Relaxed structures: P4/mcc TaTe4(100) on Fm-3m TiC(100)

1 cell of TaTe4(100) on 5 of TiC(100), with [001] along [01-3]; the film is strained by +4.4% and −0.4% in the plane and −0.8% along its normal. The learned potential PET-MAD placed the film on the substrate, for up to three pairs of terminations. DFT then relaxed up to 6 Å on each side of the interface, with the rest of the substrate held and the rest of the film rigid, and the same atoms of each slab alone.

The interface (30 C, 4 Ta, 16 Te and 30 Ti atoms), relaxed in r2SCAN+rVV10:
80
Lattice="3.0589 6.1178 0 -6.1178 3.0589 0 0 0 38.4" pbc="T T F"
C -0.001 0 7.38
C -3.06 3.059 7.38
C -0.001 3.059 7.38
C -3.06 6.118 7.38
C -0.001 6.118 7.38
Ti -1.531 1.53 7.48
Ti -4.59 4.589 7.48
Ti -1.531 4.589 7.48
Ti 1.528 4.589 7.48
Ti -1.531 7.648 7.48
Ti -0.001 0.002 9.57
C -1.531 1.529 9.553
Ti -3.06 3.061 9.57
Ti -0.001 3.061 9.57
C -4.59 4.588 9.553
C -1.531 4.588 9.553
C 1.528 4.588 9.553
Ti -3.06 6.12 9.57
Ti -0.001 6.12 9.57
C -1.531 7.647 9.553
Ti -1.531 1.532 11.714
C -3.059 3.058 11.706
C 0 3.058 11.706
Ti -4.589 4.591 11.714
Ti -1.531 4.591 11.714
Ti 1.528 4.591 11.714
C -3.059 6.117 11.706
C 0 6.117 11.706
C 3.059 6.117 11.706
Ti -1.53 7.65 11.714
Ti 0 0 13.858
C -1.527 1.531 13.881
Ti -3.058 3.061 13.857
Ti 0 3.057 13.857
C -4.591 4.589 13.888
C -1.53 4.589 13.881
C 1.532 4.588 13.888
Ti -3.06 6.121 13.857
Ti -0.001 6.117 13.857
C -1.533 7.647 13.881
Ti -1.533 1.522 15.996
C -3.066 3.063 16.037
Ti -4.582 4.585 16.002
Ti -1.529 4.588 15.996
Ti 1.524 4.591 16.003
C 0.008 6.114 16.038
Ti -1.525 7.654 15.996
C 0.001 0 16.056
C 0.007 3.062 16.059
C -3.065 6.114 16.059
Ti -3.024 3.033 18.109
Ti -6.117 3.058 18.116
Ti -0.049 3.057 18.109
Ti -3.008 6.119 18.108
Ti -0.033 6.142 18.11
C -1.535 1.542 18.195
C -1.528 4.588 18.191
C -1.522 7.633 18.195
C -4.613 4.601 18.259
C 1.556 4.574 18.256
Te -4.3 4.112 20.427
Te 1.258 5.055 20.426
Te -1.099 2.439 21.696
Te -1.932 6.723 21.693
Ta -4.573 6.112 22.565
Ta -3.045 9.168 22.584
Te -3.457 3.635 23.459
Te 0.43 5.527 23.462
Te -0.049 1.948 24.693
Te -2.97 7.209 24.69
Te -4.404 4.116 26.876
Te 1.384 5.042 26.874
Te -1.181 2.507 28.134
Te -1.836 6.656 28.142
Ta -6.099 3.058 28.965
Ta -4.567 6.113 28.965
Te -3.454 3.639 30.063
Te 0.429 5.519 30.069
Te 0.263 1.784 31.166
Te -3.278 7.378 31.161

The strained slab of P4/mcc TaTe4(100) alone (4 Ta and 16 Te atoms), relaxed in r2SCAN+rVV10:
20
Lattice="3.0589 6.1178 0 -6.1178 3.0589 0 0 0 24" pbc="T T F"
Te -4.766 4.288 6.58
Te 1.794 4.832 6.579
Te -1.106 2.458 7.73
Te -1.867 6.662 7.731
Ta -4.545 6.09 8.771
Ta -3.016 9.148 8.771
Te -3.336 3.574 9.633
Te 0.364 5.547 9.633
Te -0.047 1.93 10.862
Te -2.923 7.191 10.862
Te -4.38 4.099 13.018
Te 1.408 5.025 13.016
Te -1.156 2.49 14.277
Te -1.812 6.639 14.285
Ta -6.075 3.041 15.107
Ta -4.543 6.096 15.107
Te -3.429 3.622 16.206
Te 0.453 5.502 16.211
Te 0.288 1.767 17.308
Te -3.253 7.36 17.303
